Relaxed structures from a DFT study of these cases:
- an O vacancy near the interface of monoclinic HfO2(001) on amorphous SiO2
- an O vacancy with added 2 H near the interface of monoclinic HfO2(001) on amorphous SiO2

They can include metastable forms and reference structures, such as a clean host or a free molecule. Learned potentials proposed many of the starting structures, and made any amorphous part.

A periodic cell (H2Hf50O177Si39, charge +2), relaxed in HSE06:
268
Lattice="11.4649 0 0 0.1224 11.5557 0 0 0 26.6217" pbc="T T T"
O 0.578 4.034 0.027
O 3.393 11.36 0.043
O 10.444 1.824 0.089
O 2.85 8.664 0.09
O 7.923 8.795 0.088
H 2.555 2.174 0.235
O 1.152 6.757 0.208
O 6.558 4.339 0.339
O 9.72 5.324 0.39
O 0.572 9.327 0.518
O 7.356 0.298 0.62
O 5.427 7.034 0.711
Hf 5.61 11.376 0.746
Hf 3.526 6.809 0.958
Hf 9.992 9.001 0.966
Hf 0.65 2.206 1.238
Hf 9.066 0.712 1.384
Hf 8.227 4.517 1.513
Hf 0.159 5.59 1.544
Hf 2.384 10.095 1.548
Hf 4.975 3.3 1.562
O 1.227 0.364 1.748
O 3.716 4.887 1.713
Hf 6.811 7.964 1.658
O 8.363 2.616 1.869
O 5.896 9.717 1.906
O 10.619 7.311 2.002
O 5.537 1.48 2.444
O 10.138 10.663 2.382
O 0.865 3.773 2.527
O 7.749 6.205 2.502
O 3.272 8.366 2.556
O 10.791 1.718 2.716
O 8.622 8.645 2.717
O 3.921 10.986 2.68
O 6.423 4 2.841
O 1.715 6.225 2.786
O 3.5 2.799 3.038
O 10.076 4.958 2.981
O 8.132 0.492 3.273
O 1.254 9.743 3.256
O 5.846 7.55 3.462
Hf 2.619 4.579 3.687
Hf 9.48 6.972 3.724
Hf 4.845 9.339 3.744
Hf 0.329 11.542 3.663
Hf 7.178 2.212 3.763
Hf 3.973 1.043 4.027
Hf 1.779 7.914 4.14
Hf 8.666 10.261 4.125
Hf 10.848 3.327 4.172
Hf 6.309 5.699 4.221
O 1.944 0.766 4.383
O 8.874 2.98 4.545
O 4.328 5.298 4.469
O 6.656 9.983 4.476
O 11.239 7.479 4.552
O 10.553 10.553 5.035
O 5.857 1.288 5.063
O 1.308 3.629 5.062
O 8.219 5.925 5.114
O 3.648 8.239 5.143
O 11.164 1.474 5.309
O 4.368 10.725 5.306
O 6.625 3.758 5.397
O 2.083 6.063 5.384
O 8.976 8.369 5.357
O 3.591 2.105 5.818
O 10.496 4.446 5.869
O 1.361 8.959 5.885
O 8.278 11.296 5.914
O 5.947 6.592 6.038
Hf 1.605 1.726 6.283
Hf 6.277 10.942 6.311
Hf 8.483 4.043 6.375
Hf 3.918 6.337 6.393
Hf 10.863 8.597 6.355
Hf 9.904 0.408 6.732
Hf 5.32 2.743 6.74
Hf 3.107 9.642 6.749
Hf 0.775 5.061 6.794
Hf 7.703 7.338 6.821
O 2.157 11.443 7.021
O 9.001 2.24 7.148
O 6.726 9.11 7.103
O 4.389 4.531 7.151
O 11.339 6.853 7.242
O 10.88 10.254 7.626
O 6.204 1.03 7.662
O 1.644 3.339 7.679
O 8.57 5.636 7.765
O 3.997 7.936 7.753
O 0.109 1.265 7.929
O 4.781 10.496 7.91
O 7.022 3.598 7.997
O 2.446 5.891 8.022
O 9.356 8.169 8.018
O 8.828 0.064 8.504
O 4.246 2.4 8.502
O 2 9.282 8.481
O 11.136 4.679 8.575
O 6.664 7.015 8.667
Hf 7.913 1.854 8.924
Hf 1.09 11.099 8.88
Hf 3.324 4.192 8.984
Hf 5.665 8.789 8.952
Hf 10.229 6.493 9.084
Hf 4.695 0.579 9.297
Hf 0.149 2.877 9.379
Hf 9.374 9.808 9.374
Hf 7.093 5.189 9.464
Hf 2.485 7.539 9.469
O 2.703 0.238 9.657
O 7.385 9.523 9.722
O 9.637 2.41 9.875
O 5.09 4.859 9.867
O 0.529 7.063 9.927
O 11.258 10.13 10.187
O 6.583 0.835 10.255
O 2.014 3.173 10.286
O 8.968 5.356 10.385
O 4.428 7.725 10.377
O 0.465 0.983 10.539
O 7.342 3.276 10.538
O 5.132 10.22 10.504
O 2.837 5.594 10.63
O 9.696 7.908 10.705
O 4.31 1.623 11.047
O 2.11 8.812 11.093
O 8.968 10.938 11.126
O 11.249 3.86 11.236
Hf 2.314 1.202 11.533
O 6.712 6.097 11.497
Hf 9.216 3.602 11.605
Hf 4.702 5.899 11.643
Hf 7.058 10.451 11.611
Hf 0.11 8.227 11.718
Hf 6.122 2.187 11.81
Hf 10.754 11.524 11.836
Hf 3.856 9.451 11.903
Hf 1.544 4.586 12.04
O 3.014 11.122 12.32
Hf 8.394 7.016 12.408
O 7.512 8.746 12.361
O 5.005 3.851 12.495
O 1.458 6.853 12.576
O 11.005 9.817 12.69
O 9.629 1.641 12.793
O 2.539 2.884 12.839
O 7.205 0.657 12.875
O 7.609 3.053 13.046
O 4.005 7.675 12.979
O 0.693 0.637 13.145
O 9.334 4.934 13.083
O 5.444 10.504 13.08
O 10.467 7.055 13.164
O 3.275 5.368 13.274
O 4.772 1.592 13.584
Si 3.989 3.103 13.554
O 0.449 4.759 13.642
Si 2.713 6.865 13.596
Si 8.245 1.687 13.657
Si 10.571 5.57 13.94
Si 5.024 0.047 14.24
O 1.601 9.816 14.26
O 8.033 6.912 14.36
Si 0.824 11.274 14.472
O 10.777 11 15.038
O 3.889 3.5 15.068
O 2.309 7.404 15.062
O 3.906 11.063 15.071
O 8.196 1.661 15.274
O 6.131 0.247 15.379
O 10.401 5.387 15.534
Si 1.615 8.797 15.535
O 8.966 9.07 15.53
O 1.5 0.399 15.723
Si 8.193 7.649 15.772
O 11.535 8.635 15.946
Si 10.344 9.751 15.992
Si 6.884 1.376 16.242
Si 2.893 11.127 16.313
O 6.003 2.736 16.433
O 6.739 7.888 16.406
Si 4.609 3.577 16.503
O 2.453 9.596 16.677
O 4.764 5.154 16.794
O 8.97 6.85 16.974
Si 10.214 5.832 17.076
O 3.547 2.96 17.536
O 10.204 10.302 17.484
O 3.41 0.319 17.577
O 0.083 6.58 17.601
O 7.184 0.757 17.7
O 4.546 7.698 17.656
Si 6.055 8.3 17.792
Si 4.146 6.146 17.924
O 6.286 9.882 17.93
O 2.562 5.996 18.073
O 9.989 4.642 18.194
Si 3.088 1.686 18.393
O 1.514 1.71 18.711
Si 7.024 11.073 18.735
Si 1.159 6.352 18.773
Si 10.055 10.569 19.053
O 6.634 7.627 19.167
O 4.864 5.665 19.29
O 10.754 0.347 19.419
O 8.466 10.684 19.375
O 3.987 1.721 19.721
Si 10.682 4.344 19.659
O 0.62 5.151 19.709
O 1.317 7.678 19.666
Si 0.378 1.451 19.835
O 10.737 9.363 19.898
O 5.974 11.408 19.914
O 10.994 2.804 19.981
Si 6.094 6.381 20.034
O 7.29 5.334 20.27
Si 0.704 8.898 20.492
O 1.805 10.097 20.465
Si 4.814 0.773 20.721
O 9.739 4.818 20.894
O 1.165 0.984 21.198
Si 8.271 4.978 21.497
O 5.489 6.782 21.501
O 5.791 1.676 21.633
Si 2.18 11.224 21.573
O 3.783 11.523 21.567
O 5.17 4.154 22.068
O 0.494 8.493 22.058
O 7.706 3.598 22.205
Si 6.219 2.979 22.446
Si 5.037 5.682 22.585
O 8.236 6.235 22.559
O 1.693 10.619 23.027
O 3.553 5.853 23.143
Si 0.708 9.358 23.396
O 6.025 5.811 23.878
Si 7.396 6.649 23.885
O 6.032 2.504 24.013
O 10.747 9.856 23.964
O 7.034 8.181 24.226
O 9.963 0.725 24.331
O 1.773 4.535 24.349
O 11.166 2.988 24.409
O 8.204 10.396 24.502
O 3.504 1.505 24.593
Si 3.212 5.201 24.58
O 1.301 8.435 24.59
O 10.843 5.545 24.704
Si 9.725 10.763 24.79
Si 4.762 2.493 24.984
Si 0.365 4.323 25.029
O 4.189 3.986 25.087
O 8.245 6.091 25.149
Si 10.986 1.601 25.158
Si 7.209 9.393 25.297
O 1.011 0.961 25.525
Si 9.759 6.267 25.644
O 3.357 6.271 25.717
Si 2.612 1.006 25.837
O 5.893 10.179 25.785
O 10.196 7.759 25.969
H 6.365 4.797 26.134
Si 1.351 8.238 26.175
O 9.896 10.758 26.419
O 5.077 2 26.525

A periodic cell (H2Hf50O177Si39, charge +1, net moment 1 μB), relaxed in HSE06:
268
Lattice="11.4649 0 0 0.1224 11.5557 0 0 0 26.6217" pbc="T T T"
O 0.563 4.077 0.029
O 10.551 1.807 0.077
O 2.903 8.637 0.074
O 7.954 8.872 0.112
O 3.465 11.346 0.119
O 6.115 4.302 0.191
O 1.215 6.742 0.196
O 0.611 9.321 0.491
O 7.43 0.343 0.601
O 9.67 5.291 0.556
Hf 5.664 11.441 0.701
O 5.466 7.026 0.76
H 2.794 2.526 0.894
Hf 3.545 6.792 0.967
Hf 10.018 9.027 0.979
Hf 0.839 2.21 1.201
Hf 7.826 4.548 1.221
Hf 9.134 0.805 1.37
Hf 4.653 3.178 1.504
Hf 0.174 5.587 1.588
Hf 2.429 10.094 1.569
O 8.331 2.747 1.742
Hf 6.834 8.024 1.673
O 1.25 0.331 1.784
O 3.649 4.923 1.805
O 5.87 9.753 1.882
O 10.659 7.359 1.996
O 5.468 1.45 2.393
O 7.778 6.164 2.438
O 10.136 10.711 2.376
O 0.947 3.778 2.532
O 3.305 8.367 2.567
O 10.849 1.761 2.7
O 6.317 4.028 2.73
O 8.637 8.673 2.712
O 1.705 6.288 2.814
O 3.879 10.966 2.784
O 10.362 5.128 3.22
O 8.163 0.591 3.253
O 3.59 2.875 3.291
O 1.255 9.748 3.263
O 5.92 7.593 3.481
Hf 0.228 0.021 3.651
Hf 7.154 2.308 3.68
Hf 2.618 4.645 3.734
Hf 9.527 6.983 3.714
Hf 4.859 9.356 3.757
Hf 3.986 1.035 4.076
Hf 10.881 3.359 4.146
Hf 1.785 7.95 4.143
Hf 8.681 10.323 4.092
Hf 6.327 5.697 4.175
O 1.951 0.794 4.414
O 6.673 10.047 4.45
O 8.869 3.059 4.47
O 4.34 5.403 4.479
O 11.25 7.565 4.566
O 5.891 1.337 5.037
O 10.56 10.572 5.029
O 1.322 3.645 5.105
O 8.234 5.946 5.094
O 3.663 8.268 5.157
O 11.167 1.481 5.319
O 6.616 3.795 5.343
O 4.402 10.738 5.348
O 2.087 6.083 5.407
O 8.977 8.4 5.363
O 3.611 2.032 5.924
O 10.512 4.387 5.942
O 1.379 8.981 5.917
O 8.298 11.314 5.905
O 5.976 6.601 6.034
Hf 1.603 1.744 6.298
Hf 8.499 4.067 6.333
Hf 6.307 10.969 6.306
Hf 3.948 6.366 6.386
Hf 10.867 8.629 6.351
Hf 9.919 0.43 6.712
Hf 5.337 2.764 6.726
Hf 0.782 5.072 6.802
Hf 7.719 7.36 6.79
Hf 3.121 9.664 6.76
O 2.148 11.45 7.04
O 8.977 2.244 7.113
O 4.381 4.541 7.135
O 6.735 9.135 7.098
O 11.33 6.864 7.232
O 10.891 10.286 7.635
O 6.22 1.054 7.654
O 1.664 3.357 7.714
O 8.584 5.66 7.747
O 4.015 7.963 7.764
O 0.114 1.294 7.941
O 4.801 10.522 7.93
O 7.031 3.631 7.97
O 2.462 5.919 8.034
O 9.368 8.198 8.03
O 8.833 0.085 8.505
O 4.305 2.445 8.541
O 2.022 9.307 8.508
O 11.168 4.711 8.61
O 6.681 7.041 8.665
Hf 7.92 1.877 8.898
Hf 5.68 8.811 8.947
Hf 1.098 11.119 8.882
Hf 3.335 4.213 8.982
Hf 10.239 6.516 9.075
Hf 4.709 0.603 9.292
Hf 0.17 2.898 9.383
Hf 7.109 5.212 9.432
Hf 9.384 9.839 9.365
Hf 2.497 7.556 9.466
O 2.713 0.271 9.662
O 7.4 9.538 9.732
O 9.647 2.441 9.856
O 5.106 4.904 9.855
O 0.536 7.099 9.924
O 6.597 0.851 10.248
O 11.263 10.143 10.196
O 2.034 3.188 10.31
O 8.975 5.364 10.367
O 4.439 7.745 10.387
O 7.343 3.295 10.52
O 5.146 10.235 10.513
O 0.475 0.999 10.551
O 2.845 5.608 10.637
O 9.703 7.907 10.734
O 4.325 1.62 11.07
O 2.117 8.824 11.111
O 8.979 10.955 11.134
O 11.26 3.871 11.25
Hf 2.329 1.218 11.538
O 6.73 6.125 11.507
Hf 9.222 3.626 11.58
Hf 4.722 5.926 11.63
Hf 7.068 10.466 11.609
Hf 0.117 8.237 11.723
Hf 6.136 2.205 11.794
Hf 10.767 11.533 11.838
Hf 3.862 9.467 11.902
Hf 1.559 4.596 12.044
O 3.015 11.136 12.332
Hf 8.406 7.039 12.417
O 7.526 8.77 12.386
O 5.02 3.868 12.479
O 1.465 6.858 12.578
O 11.02 9.829 12.703
O 9.642 1.652 12.787
O 7.211 0.675 12.872
O 2.556 2.898 12.861
O 7.624 3.071 13.034
O 4.01 7.7 12.991
O 9.343 4.955 13.067
O 5.449 10.522 13.085
O 0.694 0.647 13.165
O 10.48 7.071 13.203
O 3.293 5.385 13.271
O 4.792 1.619 13.605
Si 8.257 1.705 13.641
Si 4.014 3.132 13.552
Si 2.723 6.877 13.592
O 0.462 4.772 13.655
Si 10.574 5.569 13.946
Si 5.033 0.067 14.239
O 1.603 9.816 14.274
O 8.042 6.918 14.383
Si 0.824 11.273 14.481
O 3.953 3.568 15.061
O 2.31 7.4 15.065
O 10.78 10.999 15.057
O 3.914 11.095 15.081
O 8.209 1.673 15.261
O 6.148 0.242 15.379
O 10.365 5.327 15.536
Si 1.623 8.792 15.544
O 8.97 9.079 15.549
O 1.496 0.388 15.743
Si 8.221 7.646 15.795
O 11.547 8.639 15.98
Si 10.351 9.751 16.01
Si 6.907 1.371 16.232
Si 2.898 11.122 16.319
O 6.022 2.723 16.449
Si 4.638 3.576 16.511
O 6.779 7.852 16.473
O 2.481 9.584 16.677
O 4.824 5.132 16.878
O 9.041 6.873 16.988
Si 10.241 5.802 17.076
O 3.54 2.938 17.495
O 0.172 6.476 17.536
O 10.203 10.298 17.504
O 3.396 0.303 17.601
O 7.223 0.748 17.686
O 4.581 7.677 17.72
Si 6.087 8.293 17.845
O 6.299 9.881 17.943
Si 4.207 6.121 18.006
O 9.976 4.668 18.249
O 2.627 5.939 18.164
Si 3.074 1.689 18.381
O 1.497 1.733 18.694
Si 7.035 11.084 18.732
Si 1.189 6.315 18.77
Si 10.051 10.572 19.069
O 6.663 7.665 19.244
O 10.747 0.355 19.419
O 4.942 5.672 19.373
O 8.465 10.691 19.396
O 1.297 7.685 19.597
O 3.965 1.747 19.714
Si 10.673 4.359 19.712
O 0.614 5.163 19.747
Si 0.371 1.462 19.827
O 10.723 9.366 19.922
O 5.974 11.448 19.89
O 10.987 2.811 19.997
Si 6.143 6.424 20.134
O 7.361 5.418 20.406
O 1.797 10.085 20.41
Si 0.703 8.881 20.467
Si 4.801 0.793 20.703
O 9.765 4.811 20.983
O 1.175 0.977 21.173
Si 2.176 11.204 21.521
O 3.778 11.5 21.515
O 5.757 1.698 21.628
Si 8.307 4.957 21.627
O 5.516 6.827 21.591
O 0.543 8.437 22.026
O 5.222 4.199 22.075
O 7.719 3.546 22.239
Si 6.208 2.977 22.474
Si 5.039 5.7 22.644
O 8.273 6.123 22.79
O 1.68 10.582 22.964
O 3.541 5.836 23.154
Si 0.736 9.29 23.378
O 5.988 2.502 24.021
O 5.973 5.813 23.982
O 10.772 9.756 23.953
Si 7.374 6.595 24.06
O 10.216 0.657 24.308
O 1.592 4.839 24.31
O 7.118 8.164 24.293
O 3.631 1.146 24.448
O 11.258 2.97 24.389
O 8.29 10.42 24.483
Si 3.136 5.135 24.56
O 1.354 8.39 24.575
O 10.601 5.441 24.764
Si 9.826 10.746 24.785
Si 4.662 2.317 24.925
O 3.874 3.718 24.892
Si 0.287 4.357 25.051
Si 11.152 1.597 25.183
Si 2.622 0.22 25.331
Si 7.281 9.442 25.301
O 8.09 6.03 25.428
O 1.231 1.165 25.67
O 5.954 10.236 25.723
O 3.519 6.064 25.775
Si 9.668 6.213 25.807
O 10.143 7.708 26.015
H 5.821 4.862 26.082
Si 1.399 8.225 26.176
O 9.968 10.762 26.407
O 5.052 1.904 26.459

A periodic cell (H2Hf50O177Si39), relaxed in HSE06:
268
Lattice="11.4649 0 0 0.1224 11.5557 0 0 0 26.6217" pbc="T T T"
O 0.495 4.133 0.007
O 7.847 8.864 0.043
O 3.841 11 0.047
O 10.267 1.923 0.145
O 1.195 6.729 0.16
O 6.169 4.218 0.332
O 9.636 5.343 0.494
O 0.615 9.329 0.517
O 5.378 7.142 0.597
O 7.382 0.214 0.664
Hf 3.5 6.704 0.802
H 2.827 2.637 0.889
Hf 0.848 2.159 1.029
Hf 10 9.053 0.997
Hf 5.504 0.012 1.101
Hf 7.799 4.483 1.249
Hf 9.083 0.799 1.408
Hf 4.75 3.299 1.461
Hf 2.469 10.08 1.477
Hf 0.136 5.552 1.56
Hf 6.793 7.951 1.613
O 1.332 0.317 1.725
O 8.264 2.675 1.869
O 3.724 5.002 1.889
O 5.92 9.714 1.912
O 10.644 7.364 1.978
O 7.739 6.181 2.416
O 10.142 10.709 2.395
O 5.515 1.518 2.467
O 0.94 3.787 2.495
O 3.304 8.406 2.505
O 10.884 1.725 2.68
O 8.61 8.677 2.679
O 3.985 11.044 2.709
O 1.678 6.297 2.786
O 6.339 4.042 2.859
O 10.313 5.106 3.183
O 1.306 9.767 3.226
O 8.13 0.557 3.316
O 3.619 2.905 3.315
O 5.862 7.558 3.435
Hf 0.251 0.019 3.606
Hf 2.615 4.649 3.701
Hf 9.511 6.976 3.672
Hf 4.856 9.338 3.73
Hf 7.193 2.329 3.751
Hf 3.97 1.093 4.101
Hf 10.918 3.338 4.092
Hf 1.781 7.954 4.085
Hf 8.681 10.297 4.097
Hf 6.314 5.705 4.181
O 1.963 0.791 4.414
O 8.912 3.044 4.51
O 4.336 5.381 4.529
O 11.238 7.578 4.533
O 6.663 10.014 4.469
O 10.57 10.573 5.017
O 5.878 1.328 5.081
O 1.326 3.63 5.09
O 8.226 5.949 5.09
O 3.651 8.252 5.126
O 11.173 1.477 5.311
O 4.381 10.723 5.327
O 6.649 3.781 5.405
O 2.071 6.083 5.394
O 8.972 8.397 5.351
O 10.532 4.406 5.913
O 1.377 8.98 5.887
O 8.296 11.291 5.927
O 3.606 2.038 5.957
O 5.968 6.627 6.041
Hf 1.591 1.748 6.292
Hf 8.535 4.071 6.338
Hf 10.873 8.632 6.32
Hf 6.291 10.97 6.294
Hf 3.937 6.361 6.371
Hf 9.921 0.427 6.692
Hf 5.347 2.766 6.745
Hf 3.112 9.661 6.727
Hf 0.781 5.075 6.774
Hf 7.718 7.363 6.778
O 2.139 11.447 7.032
O 8.991 2.246 7.129
O 6.735 9.136 7.105
O 4.395 4.549 7.16
O 11.328 6.869 7.22
O 10.892 10.288 7.623
O 6.227 1.054 7.675
O 1.661 3.365 7.71
O 8.588 5.671 7.749
O 4.01 7.975 7.752
O 0.116 1.3 7.938
O 4.795 10.53 7.918
O 7.046 3.631 8
O 2.462 5.926 8.03
O 9.368 8.204 8.022
O 8.846 0.091 8.509
O 2.012 9.305 8.49
O 4.309 2.45 8.559
O 11.155 4.712 8.598
O 6.679 7.041 8.67
Hf 7.927 1.876 8.902
Hf 5.679 8.813 8.93
Hf 1.098 11.118 8.865
Hf 3.335 4.22 8.975
Hf 10.238 6.521 9.056
Hf 4.715 0.602 9.287
Hf 9.384 9.841 9.348
Hf 0.168 2.905 9.37
Hf 7.109 5.213 9.43
Hf 2.497 7.563 9.443
O 2.714 0.27 9.655
O 7.399 9.546 9.728
O 9.65 2.442 9.87
O 5.106 4.903 9.869
O 0.535 7.105 9.911
O 11.261 10.141 10.188
O 6.599 0.852 10.26
O 2.028 3.19 10.305
O 8.97 5.373 10.373
O 4.433 7.746 10.38
O 0.474 0.999 10.542
O 7.346 3.298 10.535
O 5.145 10.238 10.504
O 2.841 5.61 10.633
O 9.699 7.913 10.725
O 4.326 1.62 11.073
O 2.115 8.836 11.095
O 8.979 10.959 11.132
O 11.259 3.885 11.244
Hf 2.328 1.22 11.522
O 6.723 6.132 11.517
Hf 9.222 3.633 11.581
Hf 4.717 5.933 11.627
Hf 7.068 10.472 11.599
Hf 0.115 8.251 11.7
Hf 6.136 2.21 11.798
Hf 10.765 11.54 11.826
Hf 3.856 9.473 11.887
Hf 1.56 4.6 12.03
O 3.014 11.14 12.33
Hf 8.404 7.046 12.402
O 7.528 8.777 12.381
O 5.015 3.869 12.495
O 1.46 6.876 12.568
O 11.029 9.84 12.695
O 9.641 1.654 12.793
O 2.549 2.9 12.848
O 7.209 0.678 12.877
O 7.623 3.075 13.045
O 4.002 7.716 12.99
O 9.343 4.963 13.071
O 5.446 10.52 13.083
O 0.695 0.664 13.156
O 10.476 7.086 13.187
O 3.286 5.4 13.272
Si 4.002 3.12 13.55
O 4.788 1.615 13.604
Si 8.255 1.706 13.645
O 0.466 4.785 13.644
Si 2.713 6.892 13.585
Si 10.581 5.588 13.929
Si 5.029 0.064 14.235
O 1.602 9.839 14.273
O 8.026 6.932 14.374
Si 0.822 11.294 14.472
O 10.773 11.021 15.039
O 3.9 3.528 15.066
O 2.298 7.42 15.059
O 3.909 11.101 15.083
O 8.202 1.671 15.268
O 6.141 0.242 15.379
O 10.389 5.373 15.523
Si 1.616 8.814 15.539
O 8.962 9.09 15.534
O 1.492 0.409 15.74
Si 8.203 7.661 15.784
O 11.537 8.667 15.971
Si 10.339 9.774 15.991
Si 6.892 1.377 16.231
Si 2.893 11.143 16.32
O 6.01 2.736 16.428
Si 4.62 3.582 16.498
O 6.769 7.88 16.476
O 2.467 9.606 16.68
O 4.787 5.154 16.807
O 9.012 6.876 16.976
Si 10.233 5.831 17.061
O 3.561 2.96 17.532
O 10.175 10.341 17.476
O 3.402 0.326 17.598
O 0.126 6.551 17.56
O 7.188 0.761 17.693
O 4.559 7.691 17.686
Si 4.172 6.134 17.947
Si 6.065 8.296 17.852
O 6.286 9.883 17.971
O 2.587 5.981 18.094
O 9.992 4.658 18.192
Si 3.094 1.701 18.407
O 1.515 1.742 18.709
Si 7.02 11.096 18.747
Si 1.174 6.348 18.761
Si 10.046 10.591 19.048
O 4.887 5.641 19.306
O 6.597 7.644 19.256
O 10.755 0.362 19.407
O 8.462 10.713 19.391
O 1.304 7.689 19.632
O 3.986 1.75 19.74
Si 10.677 4.363 19.664
O 0.622 5.159 19.705
Si 0.374 1.472 19.829
O 10.718 9.365 19.866
O 5.974 11.457 19.918
O 10.981 2.818 19.969
Si 6.066 6.377 20.114
O 7.294 5.371 20.346
O 1.772 10.108 20.426
Si 0.683 8.901 20.469
Si 4.802 0.794 20.75
O 9.743 4.849 20.892
O 1.161 0.998 21.182
Si 8.283 4.935 21.546
O 3.757 11.498 21.526
O 5.392 6.748 21.555
Si 2.149 11.221 21.552
O 5.756 1.649 21.719
O 0.465 8.485 22.024
O 5.297 4.141 22.091
O 7.783 3.497 22.154
Si 6.293 2.938 22.518
Si 5.008 5.623 22.66
O 8.23 6.115 22.68
O 1.651 10.598 22.981
O 3.512 5.613 23.198
Si 0.658 9.35 23.374
O 10.707 9.861 23.923
O 5.953 5.858 23.95
Si 7.371 6.593 23.974
O 6.202 2.533 24.092
O 7.127 8.182 24.148
O 1.55 4.489 24.224
O 10.039 0.758 24.346
H 3.623 9.812 24.3
O 4.37 0.638 24.396
O 10.769 3.164 24.456
Si 3.101 4.742 24.516
O 8.239 10.462 24.487
O 3.801 3.277 24.646
O 1.243 8.423 24.562
O 10.758 5.689 24.749
Si 9.772 10.824 24.801
Si 4.868 2.102 24.927
Si 0.191 4.382 25.026
Si 4.361 10.75 25.122
Si 10.9 1.77 25.242
Si 7.281 9.395 25.212
O 8.148 6.102 25.303
O 5.864 10.165 25.499
O 0.95 1.496 25.716
O 3.434 5.587 25.823
Si 9.684 6.295 25.772
O 10.12 7.808 26.02
Si 1.314 8.215 26.155
O 9.933 10.771 26.42
O 5.082 1.848 26.528
O 2.862 8.572 26.586
